Relaxed crystal structures

Cu5Si3 (I4/mmm), relaxed in r2SCAN:
{"group": "I4/mmm", "cell": {"a": 5.138, "c": 7.336}, "sites": [["Cu", "2a", 0, 0, 0], ["Cu", "8f", 0.25, 0.25, 0.25], ["Si", "2b", 0, 0, 0.5], ["Si", "4c", 0, 0.5, 0]]}

Cu5Si3 (Cmcm), relaxed in r2SCAN:
{"group": "Cmcm", "cell": {"a": 11.572, "b": 7.12, "c": 4.94}, "sites": [["Cu", "4a", 0, 0, 0], ["Cu", "8e", 0.3213, 0, 0], ["Cu", "8g", 0.3462, 0.6928, 0.25], ["Si", "4c", 0, 0.4214, 0.25], ["Si", "8g", 0.346, 0.3393, 0.25]]}

Cu5Si3 (P21/m), relaxed in r2SCAN:
{"group": "P2_1/m", "cell": {"a": 5.17, "b": 4.036, "c": 49.847, "beta": 88.75}, "sites": [["Cu", "2e", 0.9956, 0.25, 0.0148], ["Cu", "2e", 0.4982, 0.25, 0.0148], ["Si", "2e", 0.7439, 0.75, 0.0283], ["Cu", "2e", 0.2435, 0.75, 0.0311], ["Si", "2e", 0.2372, 0.25, 0.0611], ["Cu", "2e", 0.7375, 0.25, 0.0581], ["Cu", "2e", 0.9855, 0.75, 0.0744], ["Cu", "2e", 0.4831, 0.75, 0.0745], ["Cu", "2e", 0.9767, 0.25, 0.1041], ["Cu", "2e", 0.4795, 0.25, 0.1042], ["Si", "2e", 0.7255, 0.75, 0.1176], ["Cu", "2e", 0.2243, 0.75, 0.1203], ["Si", "2e", 0.2189, 0.25, 0.1503], ["Cu", "2e", 0.72, 0.25, 0.1474], ["Cu", "2e", 0.9669, 0.75, 0.1636], ["Cu", "2e", 0.4652, 0.75, 0.1636], ["Cu", "2e", 0.9584, 0.25, 0.1935], ["Cu", "2e", 0.4615, 0.25, 0.1934], ["Si", "2e", 0.7073, 0.75, 0.2069], ["Cu", "2e", 0.2058, 0.75, 0.2094], ["Si", "2e", 0.2002, 0.25, 0.2393], ["Cu", "2e", 0.7028, 0.25, 0.2369], ["Cu", "2e", 0.9482, 0.75, 0.2533], ["Cu", "2e", 0.4479, 0.75, 0.2526], ["Cu", "2e", 0.9397, 0.25, 0.2833], ["Cu", "2e", 0.4512, 0.25, 0.2824], ["Si", "2e", 0.6872, 0.75, 0.2977], ["Cu", "2e", 0.1906, 0.75, 0.2981], ["Si", "2e", 0.2047, 0.25, 0.325], ["Cu", "2e", 0.7052, 0.25, 0.3291], ["Cu", "2e", 0.9291, 0.75, 0.3434], ["Cu", "2e", 0.4243, 0.75, 0.3423], ["Cu", "2e", 0.4308, 0.25, 0.3709], ["Si", "2e", 0.8976, 0.25, 0.3782], ["Si", "2e", 0.1665, 0.75, 0.3844], ["Si", "2e", 0.3966, 0.75, 0.424], ["Si", "2e", 0.6424, 0.25, 0.42], ["Si", "2e", 0.8871, 0.25, 0.4599], ["Si", "2e", 0.1291, 0.75, 0.4624], ["Si", "2e", 0.3782, 0.75, 0.5011]]}

Cu5Si3 (P-3m1), relaxed in r2SCAN:
{"group": "P-3m1", "cell": {"a": 4.001, "c": 77.966}, "sites": [["Cu", "2d", "1/3", "2/3", 0.0046], ["Cu", "2c", 0, 0, 0.0166], ["Si", "2d", "2/3", "1/3", 0.0264], ["Cu", "2d", "1/3", "2/3", 0.0366], ["Cu", "2c", 0, 0, 0.0487], ["Cu", "2d", "2/3", "1/3", 0.0573], ["Cu", "2d", "1/3", "2/3", 0.0696], ["Si", "2c", 0, 0, 0.0797], ["Cu", "2d", "2/3", "1/3", 0.0895], ["Cu", "2d", "1/3", "2/3", 0.1016], ["Cu", "2c", 0, 0, 0.1106], ["Cu", "2d", "2/3", "1/3", 0.1225], ["Si", "2d", "1/3", "2/3", 0.1326], ["Cu", "2c", 0, 0, 0.1427], ["Cu", "2d", "2/3", "1/3", 0.1545], ["Cu", "2d", "1/3", "2/3", 0.1636], ["Cu", "2c", 0, 0, 0.1759], ["Si", "2d", "2/3", "1/3", 0.1853], ["Cu", "2d", "1/3", "2/3", 0.1957], ["Cu", "2c", 0, 0, 0.2082], ["Cu", "2d", "2/3", "1/3", 0.2162], ["Cu", "2d", "1/3", "2/3", 0.2285], ["Si", "2c", 0, 0, 0.2393], ["Cu", "2d", "2/3", "1/3", 0.2485], ["Cu", "2d", "1/3", "2/3", 0.2601], ["Cu", "2c", 0, 0, 0.2708], ["Cu", "2d", "2/3", "1/3", 0.2819], ["Si", "2d", "1/3", "2/3", 0.2905], ["Cu", "2c", 0, 0, 0.3033], ["Cu", "2d", "2/3", "1/3", 0.3134], ["Cu", "2d", "1/3", "2/3", 0.3222], ["Si", "2c", 0, 0, 0.3354], ["Si", "2d", "2/3", "1/3", 0.3462], ["Si", "2d", "2/3", "1/3", 0.3766], ["Si", "2d", "1/3", "2/3", 0.3857], ["Si", "2d", "1/3", "2/3", 0.416], ["Si", "2c", 0, 0, 0.4253], ["Si", "2c", 0, 0, 0.4556], ["Si", "2d", "2/3", "1/3", 0.465], ["Si", "2d", "2/3", "1/3", 0.4953]]}

Cu5Si3 (P21/m), relaxed in r2SCAN:
{"group": "P2_1/m", "cell": {"a": 6.766, "b": 4.026, "c": 39.019, "beta": 93.8}, "sites": [["Si", "2e", 0.7222, 0.75, 0.0059], ["Cu", "2e", 0.9339, 0.25, 0.0143], ["Cu", "2e", 0.3675, 0.75, 0.0287], ["Cu", "2e", 0.5921, 0.25, 0.0352], ["Cu", "2e", 0.0134, 0.75, 0.052], ["Cu", "2e", 0.2382, 0.25, 0.058], ["Cu", "2e", 0.6701, 0.75, 0.0727], ["Si", "2e", 0.8821, 0.25, 0.0812], ["Si", "2e", 0.3265, 0.75, 0.0928], ["Cu", "2e", 0.5386, 0.25, 0.1016], ["Cu", "2e", 0.971, 0.75, 0.1158], ["Cu", "2e", 0.1952, 0.25, 0.1217], ["Cu", "2e", 0.6171, 0.75, 0.1391], ["Cu", "2e", 0.8425, 0.25, 0.1451], ["Cu", "2e", 0.2737, 0.75, 0.1596], ["Si", "2e", 0.4861, 0.25, 0.168], ["Si", "2e", 0.9315, 0.75, 0.1799], ["Cu", "2e", 0.1417, 0.25, 0.1885], ["Cu", "2e", 0.578, 0.75, 0.2027], ["Cu", "2e", 0.8026, 0.25, 0.2095], ["Cu", "2e", 0.2222, 0.75, 0.2258], ["Cu", "2e", 0.4506, 0.25, 0.2312], ["Cu", "2e", 0.8784, 0.75, 0.2479], ["Si", "2e", 0.0877, 0.25, 0.2555], ["Si", "2e", 0.5408, 0.75, 0.2658], ["Cu", "2e", 0.7512, 0.25, 0.2782], ["Cu", "2e", 0.179, 0.75, 0.2893], ["Cu", "2e", 0.3999, 0.25, 0.2933], ["Cu", "2e", 0.8511, 0.75, 0.3212], ["Cu", "2e", 0.0525, 0.25, 0.3221], ["Cu", "2e", 0.5062, 0.75, 0.3294], ["Si", "2e", 0.7128, 0.25, 0.3459], ["Si", "2e", 0.1804, 0.75, 0.3516], ["Cu", "2e", 0.3696, 0.25, 0.3562], ["Si", "2e", 0.2098, 0.75, 0.4121], ["Si", "2e", 0.7135, 0.25, 0.408], ["Si", "2e", 0.0523, 0.25, 0.4306], ["Si", "2e", 0.5579, 0.75, 0.4288], ["Si", "2e", 0.0781, 0.25, 0.4908], ["Si", "2e", 0.5787, 0.75, 0.4901]]}

Cu5Si3 (P21/m), relaxed in r2SCAN:
{"group": "P2_1/m", "cell": {"a": 5.256, "b": 4.023, "c": 50.271, "beta": 92.45}, "sites": [["Cu", "2e", 0.8785, 0.25, 0.0072], ["Cu", "2e", 0.3773, 0.25, 0.0078], ["Cu", "2e", 0.8891, 0.75, 0.0368], ["Cu", "2e", 0.3902, 0.75, 0.0369], ["Si", "2e", 0.6456, 0.25, 0.0492], ["Cu", "2e", 0.1447, 0.25, 0.0515], ["Si", "2e", 0.159, 0.75, 0.0817], ["Cu", "2e", 0.6576, 0.75, 0.0794], ["Cu", "2e", 0.9153, 0.25, 0.0944], ["Cu", "2e", 0.412, 0.25, 0.0944], ["Cu", "2e", 0.924, 0.75, 0.1243], ["Cu", "2e", 0.4265, 0.75, 0.1242], ["Si", "2e", 0.6809, 0.25, 0.137], ["Cu", "2e", 0.1822, 0.25, 0.1397], ["Si", "2e", 0.1949, 0.75, 0.1695], ["Cu", "2e", 0.6912, 0.75, 0.167], ["Cu", "2e", 0.9501, 0.25, 0.1823], ["Cu", "2e", 0.4466, 0.25, 0.1826], ["Cu", "2e", 0.9614, 0.75, 0.2121], ["Cu", "2e", 0.4656, 0.75, 0.2125], ["Si", "2e", 0.7184, 0.25, 0.2248], ["Cu", "2e", 0.2185, 0.25, 0.2274], ["Si", "2e", 0.2301, 0.75, 0.2571], ["Cu", "2e", 0.7324, 0.75, 0.2554], ["Cu", "2e", 0.9922, 0.25, 0.2696], ["Cu", "2e", 0.4832, 0.25, 0.27], ["Cu", "2e", 0.9934, 0.75, 0.3008], ["Cu", "2e", 0.4949, 0.75, 0.3004], ["Si", "2e", 0.7562, 0.25, 0.3102], ["Cu", "2e", 0.2261, 0.25, 0.3155], ["Si", "2e", 0.278, 0.75, 0.3436], ["Cu", "2e", 0.771, 0.75, 0.3443], ["Cu", "2e", 0.5191, 0.25, 0.3519], ["Si", "2e", 0.8286, 0.25, 0.3849], ["Si", "2e", 0.0773, 0.75, 0.3848], ["Si", "2e", 0.3501, 0.75, 0.4232], ["Si", "2e", 0.5919, 0.25, 0.4233], ["Si", "2e", 0.8625, 0.25, 0.4618], ["Si", "2e", 0.1062, 0.75, 0.4614], ["Si", "2e", 0.3779, 0.75, 0.4998]]}

Cu5Si3 (I4/mcm), relaxed in r2SCAN:
{"group": "I4/mcm", "cell": {"a": 5.974, "c": 11.52}, "sites": [["Cu", "4c", 0, 0, 0], ["Cu", "16l", 0.1547, 0.6547, 0.1644], ["Si", "4a", 0, 0, 0.25], ["Si", "8h", 0.3607, 0.8607, 0]]}

Cu5Si3 (P1), no spin, relaxed in r2SCAN:
{"group": "P1", "cell": {"a": 5.789, "b": 6.223, "c": 6.739, "alpha": 78.53, "beta": 60.9, "gamma": 92.44}, "sites": [["Cu", "1a", 0.97, 0.95, 0.085], ["Cu", "1a", 0.4924, 0.4605, 1.0482], ["Si", "1a", 0.6744, 0.7117, 0.6473], ["Si", "1a", 0.2996, 0.2476, 0.4633], ["Si", "1a", 0.3735, 0.8236, 0.0169], ["Si", "1a", 0.5837, 0.0902, 1.1222], ["Si", "1a", 0.1078, 0.3122, 0.0519], ["Si", "1a", 0.8733, 0.6117, 1.0447], ["Cu", "1a", -0.008, 0.4875, 0.3614], ["Cu", "1a", 0.7145, 0.094, 0.4204], ["Cu", "1a", 0.1212, 0.8847, 0.403], ["Cu", "1a", 0.4968, 0.6597, 0.3834], ["Cu", "1a", 0.258, 0.8711, 0.7033], ["Cu", "1a", 0.014, 0.4796, 0.7144], ["Cu", "1a", 0.4976, 0.3344, 0.6924], ["Cu", "1a", 0.8426, 0.0708, 0.7257]]}

Cu5Si3 (P21/m), relaxed in r2SCAN:
{"group": "P2_1/m", "cell": {"a": 6.77, "b": 4.02, "c": 40.178, "beta": 91.98}, "sites": [["Si", "2e", 0.7246, 0.75, 0.0078], ["Cu", "2e", 0.9309, 0.25, 0.0138], ["Cu", "2e", 0.3641, 0.75, 0.0261], ["Cu", "2e", 0.5848, 0.25, 0.0352], ["Cu", "2e", 0.0071, 0.75, 0.0501], ["Cu", "2e", 0.2315, 0.25, 0.0546], ["Cu", "2e", 0.652, 0.75, 0.0697], ["Cu", "2e", 0.8754, 0.25, 0.0783], ["Cu", "2e", 0.306, 0.75, 0.0912], ["Si", "2e", 0.5128, 0.25, 0.0974], ["Si", "2e", 0.9639, 0.75, 0.112], ["Cu", "2e", 0.169, 0.25, 0.1195], ["Cu", "2e", 0.6004, 0.75, 0.1307], ["Cu", "2e", 0.8224, 0.25, 0.1392], ["Cu", "2e", 0.2479, 0.75, 0.1562], ["Cu", "2e", 0.4697, 0.25, 0.1597], ["Cu", "2e", 0.8948, 0.75, 0.1722], ["Cu", "2e", 0.1093, 0.25, 0.1859], ["Cu", "2e", 0.5575, 0.75, 0.1952], ["Si", "2e", 0.7578, 0.25, 0.201], ["Si", "2e", 0.22, 0.75, 0.2188], ["Cu", "2e", 0.4163, 0.25, 0.2231], ["Cu", "2e", 0.8758, 0.75, 0.2329], ["Cu", "2e", 0.0883, 0.25, 0.25], ["Cu", "2e", 0.5083, 0.75, 0.2578], ["Cu", "2e", 0.7276, 0.25, 0.2607], ["Cu", "2e", 0.1796, 0.75, 0.2878], ["Cu", "2e", 0.381, 0.25, 0.2909], ["Cu", "2e", 0.8352, 0.75, 0.2954], ["Si", "2e", 0.0371, 0.25, 0.3122], ["Si", "2e", 0.5068, 0.75, 0.3173], ["Cu", "2e", 0.694, 0.25, 0.3216], ["Si", "2e", 0.5507, 0.75, 0.3761], ["Si", "2e", 0.057, 0.25, 0.3721], ["Si", "2e", 0.3896, 0.25, 0.3947], ["Si", "2e", 0.897, 0.75, 0.3917], ["Si", "2e", 0.4025, 0.25, 0.4532], ["Si", "2e", 0.9057, 0.75, 0.4508], ["Si", "2e", 0.7456, 0.25, 0.4697], ["Si", "2e", 0.2414, 0.75, 0.4715]]}

Cu5Si3 (C2/m), relaxed in r2SCAN:
{"group": "C2/m", "cell": {"a": 99.758, "b": 4.009, "c": 5.248, "beta": 91.71}, "sites": [["Si", "4i", 0.2418, 0, 0.2453], ["Cu", "4i", 0.2432, 0, 0.7458], ["Cu", "4i", 0.2353, 0.5, 0.9929], ["Cu", "4i", 0.2352, 0.5, 0.4902], ["Cu", "4i", 0.2203, 0, 0.9823], ["Cu", "4i", 0.2203, 0, 0.4849], ["Si", "4i", 0.2138, 0.5, 0.7295], ["Cu", "4i", 0.2123, 0.5, 0.2287], ["Si", "4i", 0.1973, 0, 0.221], ["Cu", "4i", 0.1988, 0, 0.7225], ["Cu", "4i", 0.1908, 0.5, 0.9688], ["Cu", "4i", 0.1908, 0.5, 0.4664], ["Cu", "4i", 0.1758, 0, 0.9573], ["Cu", "4i", 0.1759, 0, 0.4604], ["Si", "4i", 0.1693, 0.5, 0.7047], ["Cu", "4i", 0.1679, 0.5, 0.2052], ["Si", "4i", 0.1528, 0, 0.1967], ["Cu", "4i", 0.1544, 0, 0.6957], ["Cu", "4i", 0.1464, 0.5, 0.9426], ["Cu", "4i", 0.1463, 0.5, 0.4407], ["Cu", "4i", 0.1314, 0, 0.9338], ["Cu", "4i", 0.1314, 0, 0.4381], ["Si", "4i", 0.1249, 0.5, 0.6803], ["Cu", "4i", 0.1238, 0.5, 0.1812], ["Si", "4i", 0.1085, 0, 0.1711], ["Cu", "4i", 0.1098, 0, 0.6757], ["Cu", "4i", 0.1024, 0.5, 0.9219], ["Cu", "4i", 0.1023, 0.5, 0.419], ["Cu", "4i", 0.0866, 0, 0.9008], ["Cu", "4i", 0.0874, 0, 0.409], ["Si", "4i", 0.0808, 0.5, 0.6587], ["Cu", "4i", 0.0795, 0.5, 0.1493], ["Si", "4i", 0.0665, 0, 0.1647], ["Cu", "4i", 0.065, 0, 0.6098], ["Si", "4i", 0.0498, 0.5, 0.6446], ["Si", "4i", 0.0474, 0, 0.9076], ["Si", "4i", 0.0284, 0, 0.1493], ["Si", "4i", 0.0297, 0.5, 0.3921], ["Si", "4i", 0.0098, 0.5, 0.6323], ["Si", "4i", 0.0095, 0, 0.8765]]}

Cu5Si3 (P-3), relaxed in r2SCAN:
{"group": "P-3", "cell": {"a": 6.74, "c": 16.501}, "sites": [["Cu", "2c", 0, 0, 0.0808], ["Cu", "2d", "1/3", "2/3", 0.0744], ["Cu", "2d", "1/3", "2/3", 0.8399], ["Cu", "6g", 0.0033, 0.3346, 0.4628], ["Cu", "6g", 0.0129, 0.3479, 0.7427], ["Cu", "6g", 0.0262, 0.3331, 0.1817], ["Cu", "6g", 0.0562, 0.6807, 0.9655], ["Si", "6g", 0.0036, 0.3367, 0.6036], ["Si", "6g", 0.0022, 0.3394, 0.887], ["Si", "6g", 0.0058, 0.3329, 0.3236]]}
